Relaxed point defects in Sb2AsTe (R-3m)

Each is one defect in a periodic cell, named by the atoms that it adds and removes. Nearby atoms may have rearranged, and its site needn't be the most stable one. Unless it was free, the lattice is the bulk crystal's, which may come from another functional.

One Sb vacancy (As12Sb23Te12), relaxed in r2SCAN+rVV10:
47
Lattice="-8.4902 2.4509 -7.0071 -2.1225 -8.5781 -7.0071 10.6127 -23.2835 14.0142" pbc="T T T"
Te -8.506 -7.339 -10.571
Sb -6.368 -13.468 -8.591
Sb -6.381 -6.142 -8.625
Sb -8.509 -2.455 -8.625
As -4.263 -12.25 -6.999
As -6.373 -8.596 -6.999
As -4.252 -4.915 -7.007
As -6.383 -1.224 -7.007
Sb -4.245 -14.72 -5.499
Sb -2.12 -11.045 -5.46
Sb -4.258 -7.343 -5.46
Sb -6.486 -3.745 -5.518
Te -2.118 -6.148 -3.564
Te -2.124 -20.828 -3.497
Te -2.138 -13.471 -3.495
Te -4.218 -9.788 -3.543
Te -4.228 -2.441 -3.404
Sb -0.023 -19.653 -1.572
Sb -2.086 -15.909 -1.562
Sb 0.01 -12.261 -1.584
Sb -2.135 -1.233 -1.573
As 0.001 -14.705 -0.067
As 0.043 -22.033 -0.009
As 0.028 -7.337 0.03
As 2.067 -18.365 0.062
As -2.136 -11.085 0.062
Sb 2.122 -20.833 1.531
Sb 0.095 -17.209 1.499
Sb -0.012 -9.796 1.508
Sb 2.136 -28.177 1.567
Sb 2.215 -13.427 1.643
Te 2.129 -23.288 3.531
Te 4.252 -19.603 3.504
Te 2.126 -15.934 3.51
Te 2.122 -8.596 3.512
Te 4.231 -26.968 3.643
Sb 4.241 -22.047 5.428
Sb 2.13 -18.391 5.428
Sb 4.194 -14.703 5.435
Sb 6.355 -25.742 5.459
As 6.388 -20.869 6.988
As 2.179 -20.8 7.04
As 4.223 -17.121 6.988
Sb 6.369 -15.823 8.506
Sb 8.473 -27.042 8.595
Sb 6.288 -23.257 8.595
Te 8.49 -22.05 10.538
